Relaxed structures: amorphous Ge27As19Te54

A learned potential made each cell by melting and quenching, and DFT then relaxed it at 0 K.

A cell of the glass, with its volume free (As18Ge26Te52), relaxed in r2SCAN+rVV10:
96
Lattice="14.5403 0 0 0 14.5403 0 0 0 14.5403" pbc="T T T"
Ge 2.234 0.929 0.111
Ge 2.064 11.577 0.296
Ge 6.094 12.95 0.4
Te 4.528 2.463 0.473
As 6.652 7.077 0.876
Te 13.097 8.778 0.88
Ge 9.521 0.298 1.123
As 3.873 4.964 1.141
Te 13.985 5.939 1.157
Te 0.483 3.123 1.344
Te 10.177 12.383 1.638
Te 3.281 8.275 1.705
As 10.485 8.506 1.684
Ge 13.072 1.463 1.948
Ge 14.338 13.851 2.249
As 6.062 5.168 2.324
Te 10.009 6.002 2.264
As 2.818 11.541 2.611
Te 6.162 13.574 2.912
Te 2.358 14.139 2.873
Ge 1.465 6.58 2.965
Te 9.081 1.873 3.214
Ge 8.246 12.023 3.374
Te 7.1 9.544 3.612
Te 14.328 8.564 3.723
Te 10.965 9.747 3.946
Te 11.686 1.766 4.163
Te 13.45 12.398 4.164
Te 2.858 3.054 4.338
Ge 1.077 10.825 4.323
As 5.374 2.443 4.407
Te 5.281 6.548 4.42
Te 13.961 4.759 5.142
As 8.946 8.567 5.246
Te 5.206 10.678 5.511
Te 9.052 12.894 5.699
Ge 6.067 4.407 5.753
Te 8.665 4.473 5.859
Te 2.552 12.681 6.257
Te 5.737 0.732 6.367
As 14.379 1.389 6.591
Ge 2.574 3.786 6.825
As 1.134 5.774 6.835
Ge 8.641 10.566 6.76
As 13.009 3.361 7.298
Te 14.34 9.867 7.294
Te 11.193 6.621 7.468
Ge 3.443 0.284 7.552
Te 7.127 7.543 7.619
As 13.217 13.949 7.678
As 6.423 10.105 7.806
Te 4.787 4.494 8.004
Ge 10.07 3.634 8.1
Te 9.18 0.92 8.186
As 1.654 1.908 8.185
Ge 1.386 11.633 8.329
Te 10.599 10.214 8.524
As 0.029 4.61 8.804
Ge 9.369 7.668 9.14
Ge 11.546 0.459 9.178
Ge 13.058 6.503 9.31
Te 2.573 8.033 9.538
Ge 14.513 8.518 9.519
Te 0.266 13.545 9.693
Te 8.247 4.63 9.858
Te 4.242 13.909 9.892
Te 3.07 10.739 10.124
Te 12.448 2.57 10.328
Te 7.254 12.314 10.411
Te 5.708 1.605 10.724
Ge 9.676 11.432 10.689
Te 3.141 5.235 10.954
Ge 8.471 0.406 11.072
Te 6.277 8.257 11.287
Te 11.154 13.497 11.378
Te 13.855 10.135 11.459
Te 11.992 6.151 11.654
Ge 8.792 7.364 11.709
Te 1.631 1.661 12.028
Te 9.527 3.282 12.04
Ge 5.589 10.686 12.06
Ge 4.159 3.073 12.325
As 6.147 4.785 12.432
Te 9.894 9.763 12.74
Ge 12.29 8.51 12.783
Ge 14.423 3.399 13.066
Te 1.377 5.711 13.089
Te 3.812 13.295 13.616
As 4.887 6.356 13.814
Te 7.551 0.378 13.9
Te 2.024 9.14 13.921
As 7.813 3.893 14.014
Te 14.377 12.848 14.344
Te 11.544 1.39 14.38
As 8.726 6.154 14.453
Te 6.691 10.504 14.498

A cell of the glass, with its volume free (As20Ge28Te56), relaxed in r2SCAN+rVV10:
104
Lattice="15.0296 0 0 0 15.0296 0 0 0 15.0296" pbc="T T T"
As 2.465 1.222 0.127
Te 4.674 7.352 0.172
Ge 5.481 10.112 0.455
Ge 8.607 13.165 0.514
Te 11.511 14.005 0.458
Te 8.737 7.785 0.692
Te 0.758 8.152 0.719
Te 5.753 13.212 0.77
Te 2.903 10.727 1.156
Ge 13.723 6.636 1.288
Te 13.602 10.564 1.432
Te 2.039 4.408 1.594
Te 8.113 0.437 1.831
Te 7.076 4.257 1.815
As 10.672 1.06 1.947
As 0.812 13.418 1.988
As 14.134 0.208 2.225
As 14.492 4.383 2.212
Ge 2.725 6.955 2.245
Ge 11.652 12.152 2.305
Ge 2.319 0.275 2.458
Te 9.195 11.164 2.673
Te 12.091 7.979 2.978
Te 11.024 4.042 3.266
Te 5.788 9.513 3.713
Ge 14.778 10.688 3.85
Te 0.577 1.611 3.914
Ge 7.499 12.986 3.899
Te 4.43 14.846 3.926
Te 8.011 6.047 3.958
Ge 10.975 0.082 4.207
As 12.484 13.201 4.338
Te 1.881 9.321 4.435
As 0.724 12.887 4.402
Te 14.867 5.564 4.545
As 3.013 11.76 4.461
Ge 12.257 5.884 4.57
Te 5.575 7.031 4.87
Te 7.265 2.319 5.32
Ge 6.998 11.022 5.546
Te 2.966 3.179 5.623
Te 13.078 9.729 5.585
As 10.798 11.901 5.649
Te 12.038 1.899 5.701
Te 9.092 14.117 5.805
Ge 8.983 4.307 5.989
As 2.923 0.552 6.068
Ge 5.274 2.91 6.84
Te 11.407 6.688 6.966
Te 8.627 9.452 6.975
Te 3.138 12.347 7.072
Te 14.368 3.687 7.5
Te 1.612 7.444 7.549
Ge 5.463 11.254 7.47
Te 14.248 11.42 7.546
Ge 12.584 0.095 7.621
As 5.43 5.219 7.633
Ge 11.964 12.683 7.677
Te 4.622 0.712 8.114
Te 0.14 14.975 8.146
Te 7.888 5.445 8.266
Te 5.164 8.909 8.615
Ge 12.795 5.352 8.72
As 1.85 5.228 8.886
Ge 8.676 10.863 9.184
Te 6.85 12.722 9.175
Ge 2.686 9.037 9.402
Te 10.869 3.563 9.518
As 14.911 2.158 9.598
Ge 12.518 1.486 9.685
Ge 4.137 4.988 9.715
Te 11.002 11.734 9.927
Te 1.81 11.426 10.115
Te 13.597 7.051 10.523
Te 7.696 1.516 10.555
Ge 0.98 6.137 10.962
As 4.151 3.036 11.238
Te 7.922 9.263 11.28
Te 9.652 7.119 11.512
As 2.41 8.057 11.661
Te 0.905 14.563 11.696
Ge 9.888 2.319 11.775
As 6.534 3.515 11.811
Te 4.637 6.702 11.75
Te 11.729 0.494 11.968
Te 4.644 14.806 12
As 0.795 10.64 12.433
Te 8.541 13.238 12.487
Te 14.167 12.676 12.637
Te 4.877 10.719 12.693
Te 1.079 4.679 13.111
As 3.689 4.566 13.19
Ge 6.057 13.076 13.233
Te 12.408 4.204 13.562
Ge 2.655 14.236 13.615
Te 11.174 10.362 13.679
Ge 8.542 10.747 13.714
Ge 2.648 11.685 13.783
Ge 10.619 7.809 13.873
As 12.83 6.712 13.993
Te 9.534 3.472 14.094
Te 6.728 2.311 14.161
As 7.017 5.995 14.869
Te 14.908 1.415 15.013

A cell of the glass, with its volume free (As18Ge26Te52), relaxed in r2SCAN+rVV10:
96
Lattice="14.5694 0 0 0 14.5694 0 0 0 14.5694" pbc="T T T"
Te 5.017 3.875 0.117
Te 8.52 6.348 0.142
Te 1.544 10.677 0.114
Ge 14.342 4.556 0.17
As 12.673 9.784 0.17
Te 5.863 11.802 0.415
As 10.239 9.349 0.496
Te 13.703 0.285 0.564
Te 0.703 6.933 1.248
As 4.458 6.043 1.519
As 11.395 14.075 1.592
Ge 7.7 1.782 1.755
Ge 4.96 9.828 1.9
As 12.534 11.911 1.939
Te 10.302 2.568 2.057
Ge 6.837 6.438 2.122
Ge 13.254 8.349 2.146
Te 4.533 0.748 2.402
Te 13.839 3.364 2.561
Ge 6.068 13.193 2.578
Te 10.406 10.607 2.794
Te 1.792 13.127 2.791
Te 8.462 14.079 3.03
Te 11.278 6.958 3.237
Te 7.085 8.814 3.194
Ge 1.653 5.624 3.548
Te 7.498 4.328 3.572
Ge 3.234 10.721 3.697
Te 0.108 9.62 3.955
Ge 14.046 12.381 4.022
Te 4.729 3.695 4.175
Ge 12.655 4.955 4.236
Te 12.704 0.414 4.444
Te 3.299 7.638 4.561
Ge 3.423 14.411 4.729
Te 5.381 11.962 4.758
Te 2 2.48 5.13
Te 14.486 6.128 5.688
Te 10.825 3.783 5.784
Ge 4.578 5.743 5.841
Ge 12.981 8.493 5.885
Te 7.104 6.284 6.181
Te 11.522 11.297 6.315
Ge 11.286 13.975 6.346
Te 8.706 14.444 6.449
Te 0.892 12.523 6.58
Ge 0.324 0.636 6.834
Te 5.755 1.775 6.772
Te 10.64 7.054 7.341
Ge 3.299 2.547 7.399
As 8.181 9.805 7.778
Ge 12.093 3.137 8.007
Te 4.359 8.783 7.971
Te 3.452 5.066 8.13
As 13.509 11.529 8.066
Ge 6.776 7.869 8.19
Te 14.363 9.086 8.181
As 14.374 4.063 8.394
Te 12.559 0.498 8.463
Te 5.27 12.62 8.509
Te 8.358 4.054 8.78
As 10.324 9.248 8.866
Ge 6.215 0.421 8.99
As 8.697 0.425 9.038
Te 2.087 0.892 8.952
Ge 7.201 11.213 9.534
Ge 11.399 5.939 9.63
As 13.86 6.038 9.865
As 10.645 3.627 9.986
Ge 7.639 6.345 9.968
Te 9.19 12.726 10.249
As 3.941 9.97 10.324
As 14.068 3.765 10.834
Te 5.347 2.033 10.885
Te 9.797 7.591 11.051
Te 2.474 7.993 11.201
Te 14.565 11.813 11.349
Te 6.294 9.77 11.555
Te 1.971 4.142 11.665
Te 5.864 5.664 11.692
Te 3.563 13.049 11.755
Te 11.568 14.416 11.904
Ge 0.803 9.575 12.415
As 8.827 2.613 12.574
Te 13.218 8.146 12.653
As 4.355 0.681 12.927
Te 9.543 11.054 13.149
As 12.711 1.76 13.218
Te 1.993 1.954 13.335
As 1.408 12.95 13.267
Ge 7.286 4.425 13.498
Te 7.972 0.402 13.782
Te 11.883 5.323 13.779
Ge 10.241 13.479 13.954
Ge 10.751 3.006 14.133
Te 4.457 8.138 14.499

A cell of the glass, with its volume free (As20Ge28Te56), relaxed in r2SCAN+rVV10:
104
Lattice="14.9575 0 0 0 14.9575 0 0 0 14.9575" pbc="T T T"
Te 2.161 9.807 0.103
As 11.077 0.526 0.164
Ge 1.683 3.495 0.187
Te 14.31 6.738 0.223
Te 11.101 4.328 0.588
As 13.875 9.388 0.717
Ge 14.785 14.181 0.715
As 10.673 13.138 0.803
Te 2.066 5.996 0.908
Ge 4.622 9.906 1.043
Te 8.339 10.061 0.972
Te 5.795 3.726 1.186
Ge 4.781 1.406 1.502
Te 2.218 1.584 1.891
Ge 11.448 7.496 2.139
Te 1.462 12.789 2.223
Ge 13.017 5.484 2.336
Te 8.372 13.823 2.279
Te 5.147 7.759 2.427
Te 9.417 3.025 2.482
Te 13.579 0.579 2.644
Te 4.845 11.998 2.621
Te 8.881 7.372 2.702
Te 12.884 9.542 3.128
Ge 8.387 11.328 3.235
Te 5.676 0.526 3.878
Ge 8.929 5.139 4.048
Ge 0.072 7.273 4.073
Ge 0.2 14.053 4.102
Te 1.704 9.526 4.166
As 6.335 10.845 4.449
Te 2.401 5.572 4.54
Te 11.041 14.574 4.612
Te 6.378 4.888 4.656
Te 14.242 3.21 4.913
Ge 3.89 7.899 4.92
Ge 9.752 1.889 4.961
Te 10.153 10.798 5.168
Te 3.863 1.864 5.513
Te 10.951 5.704 5.624
As 14.041 12.392 5.562
Ge 1.913 0.024 5.674
Ge 11.737 3.174 5.729
As 6.723 12.851 5.887
Ge 9.224 13.177 5.92
Te 3.258 12.79 6.097
Ge 1.155 11.189 6.202
Te 14.051 7.233 6.544
Te 6.581 6.605 6.778
Ge 14.762 4.763 6.948
As 2.276 4.669 7.044
As 13.532 13.734 7.57
Ge 5.368 0.615 7.766
Te 0.592 0.54 7.923
Te 7.329 2.438 7.968
Ge 6.863 11.487 7.979
Te 4.733 9.925 8.097
Te 11.887 2.331 8.197
Ge 11.049 11.663 8.268
Te 2.845 6.718 8.534
Te 8.976 9.767 8.522
Te 9.449 13.797 8.453
Te 0.727 10.191 8.622
Ge 6.703 4.836 8.733
As 13.3 4.383 8.91
Ge 2.461 13.844 9.196
Ge 14.391 12.301 9.483
Te 3.703 1.203 9.764
Te 8.823 5.839 9.933
Te 6.208 12.935 10.012
Te 4.493 5.088 10.176
As 3.998 11.412 10.163
Te 0.253 3.35 10.392
As 14.712 7.238 10.381
Te 12.131 7.789 10.722
Te 12.109 11.695 10.877
As 6.402 8.216 11.067
Te 8.494 9.882 11.242
As 11.633 14.339 11.189
Te 0.811 13.467 11.329
Te 10.329 2.554 11.939
As 4.571 9.699 11.915
Te 6.314 3.142 12.036
Ge 8.517 4.477 12.13
Te 12.163 5.345 12.12
As 14.806 5.327 12.067
Te 0.479 9.115 12.084
As 9.304 14.053 12.055
Te 2.799 2.833 12.928
Ge 2.776 8.063 13.064
Ge 12.671 14.677 13.407
As 14.934 0.741 13.644
As 9.14 0.957 13.638
Te 6.381 7.392 13.551
Ge 4.74 4.625 13.726
As 9.584 12.206 13.669
Ge 5.582 10.901 13.874
Te 3.764 12.906 13.871
Te 5.561 0.027 14.314
Te 8.768 5.995 14.287
Te 13.324 12.337 14.436
Te 11.601 8.477 14.635
Te 14.106 2.95 14.81
As 7.431 12.36 14.911

A cell of the glass, with its volume free (As18Ge26Te52), relaxed in r2SCAN+rVV10:
96
Lattice="14.5886 0 0 0 14.5886 0 0 0 14.5886" pbc="T T T"
Te 0.215 13.093 0.086
Te 2.691 3.839 0.189
Te 9.403 2.1 0.371
Te 13.34 2.282 0.376
Te 1.155 8.234 0.359
Ge 7.124 5.247 0.636
Te 11.898 6.166 1.057
Te 7.232 13.286 1.254
Te 12.264 10.327 1.405
Te 7.355 9.069 1.516
Ge 13.547 8.075 1.739
As 6.487 3.125 1.802
Te 3.424 0.561 2.016
Ge 14.507 0.493 2.08
As 8.462 6.7 2.233
Ge 8.909 11.519 2.302
Te 3.787 10.752 2.695
Te 11.841 14.366 2.733
Te 8.918 3.308 2.875
Te 14.561 3.42 3.491
Te 4.982 4.486 3.451
Ge 6.066 9.948 3.68
As 3.184 13.078 3.673
Te 2.143 6.999 3.907
As 12.01 3.533 4.119
Ge 6.918 6.112 4.108
Te 10.637 8.13 4.153
Ge 13.579 12.751 4.23
Te 13.889 7.585 4.294
Te 7.525 11.889 4.748
Ge 11.833 1.197 4.958
As 2.42 1.836 5.066
Ge 5.219 13.343 5.077
Te 11.609 11.396 5.301
Te 5.767 8.038 5.405
Te 6.1 1.159 5.464
Ge 10.389 6.247 5.839
Te 9.478 0.751 5.967
As 0.743 3.341 5.993
Te 8.199 4.806 6.012
Ge 2.029 5.48 6.023
As 12.516 4.993 6.069
Te 0.925 10.928 6.137
Te 13.881 0.194 6.325
Ge 13.235 9.582 6.508
Ge 4.044 2.268 6.718
Te 4.346 4.864 7.169
As 2.445 9.076 7.24
Te 4.384 12.152 7.227
Ge 2.262 13.816 7.601
Te 0.819 7.06 7.784
Te 11.721 3.601 8.147
Te 10.468 7.674 8.073
Ge 10.115 0.021 8.37
Ge 12.444 13.834 8.368
Te 6.81 9.412 8.54
Te 12.581 11.241 8.944
Te 8.613 12.583 8.957
Te 3.626 1.242 9.1
As 4.822 7.79 9.089
Ge 6.213 14.488 9.089
Te 7.311 2.414 9.185
As 9.348 5.727 9.488
Ge 2.271 9.82 9.643
As 11.802 5.718 9.802
As 9.71 1.913 9.961
Te 2.093 12.425 10.021
Te 5.962 5.677 10.193
As 5.812 10.939 10.438
Te 13.549 0.256 10.503
Te 0.021 8.831 10.635
Ge 9.946 10.893 10.757
Ge 14.122 12.285 10.86
As 4.185 9.117 11.091
Te 0.058 3.575 11.308
Te 8.088 6.972 11.481
Te 2.454 6.294 11.552
Ge 6.726 14.498 11.642
Te 9.253 0.543 12.147
Te 11.175 8.237 12.106
Te 12.034 4.069 12.187
Te 7.568 10.391 12.377
As 0.159 10.569 12.626
As 4.32 4.838 12.68
Te 10.971 12.354 12.787
As 1.484 14.58 12.951
Te 5.314 1.588 13.08
Te 8.771 4.336 13.327
As 12.868 6.382 13.252
Ge 12.377 10.253 13.375
Ge 6.719 12.676 13.351
Ge 0.866 2.328 13.54
Te 4.21 11.965 13.529
Ge 0.901 5.808 13.737
Ge 3.641 14.437 14.08
Te 5.273 6.759 14.183

A cell of the glass, with its volume free (As20Ge28Te56), relaxed in r2SCAN+rVV10:
104
Lattice="14.9701 0 0 0 14.9701 0 0 0 14.9701" pbc="T T T"
Te 7.416 0.506 0.34
Ge 12.266 12.413 0.391
Ge 8.172 12.945 0.416
Te 6.242 11.161 0.521
As 4.585 8.296 0.776
Ge 8.306 9.569 0.838
Te 4.832 5.681 1.027
As 8.149 7.113 0.999
Ge 1.42 10.776 0.986
Te 0.659 4.688 1.083
Te 4.372 2.399 1.287
As 10.629 7.179 1.385
Te 11.126 4.586 1.466
Te 11.562 0.318 1.678
Ge 2.066 2.974 2.435
Te 14.552 12.412 2.369
Te 0.662 8.158 2.516
As 1.017 0.765 2.562
Te 8.826 3.581 2.603
Ge 8.635 12.77 2.848
As 5.205 0.087 2.888
Ge 3.354 8.613 2.894
Te 9.603 10.34 3.017
Te 3.202 11.179 3.128
Ge 7.569 6.972 3.358
As 5.567 5.537 3.533
Ge 14.692 10.283 3.914
Te 10.166 14.561 3.97
Te 14.056 1.692 4.076
Te 2.829 14.572 4.157
As 12.688 8.881 4.409
Te 6.465 12.94 4.416
Te 6.307 1.915 4.463
As 9.698 6.643 4.544
Te 6.488 9.081 4.455
Te 2.379 4.266 4.694
As 14.402 7.091 4.757
As 4.423 7.438 4.765
As 8.957 4.376 5.133
Te 11.158 2.936 5.433
Ge 1.349 10.326 5.84
Ge 0.398 3.014 5.932
Ge 3.76 1.736 5.95
Ge 7.515 14.919 5.999
Te 10.676 11.337 6.349
As 9.011 7.991 6.507
As 0.259 8.226 6.767
As 12.5 9.511 6.814
Te 3.86 10.295 6.87
Te 0.078 12.282 6.941
As 14.123 4.733 7.244
Te 11.331 7.136 7.41
Te 1.323 1.143 7.535
Te 6.997 6.587 7.549
Te 5.116 14.651 7.485
Te 2.207 6.706 7.55
Te 4.464 3.821 7.918
Te 12.174 3.146 8.016
Te 6.779 11.446 8.211
Te 8.304 2.475 8.471
Ge 5.843 1.788 8.859
Ge 10.372 11.745 8.935
Ge 2.033 12.232 8.86
Ge 3.729 8.592 9.038
Ge 2.273 2.968 9.224
Te 9.807 14.252 9.201
As 0.559 4.805 9.304
Ge 7.783 4.899 9.416
Te 12.686 14.491 9.627
Te 8.656 9.917 9.66
Ge 4.908 12.261 10.01
Te 12.63 11.34 10.205
Te 1.522 9.804 10.318
Te 11.663 8.709 10.51
Te 0.748 13.997 10.482
Te 10.112 5.408 10.554
Te 14.021 3.004 10.778
Ge 5.463 1.254 11.234
Te 3.511 5.629 11.165
Ge 6.123 5.108 11.324
Te 5.488 10.09 11.556
Te 2.8 1.648 11.692
Te 6.26 13.869 11.769
Te 14.823 6.874 12.079
Ge 12.034 14.72 12.179
Ge 0.025 12.106 12.392
Te 7.181 7.181 12.497
Ge 3.093 10.058 12.47
Te 6.649 2.977 12.776
Te 11.149 2.133 12.854
As 13.802 4.62 12.86
Ge 12.744 8.292 12.852
As 9.177 5.556 13.025
As 3.086 3.899 13.134
Te 10.123 13.154 13.239
Te 9.501 9.658 13.494
As 0.707 3.344 13.835
Te 2.447 12.286 13.769
Ge 10.713 7.349 13.906
Te 13.99 14.162 13.931
Te 2.504 8.101 14.156
Ge 9.931 0.531 14.542
Te 13.676 10.045 14.521
Te 3.265 0.43 14.64
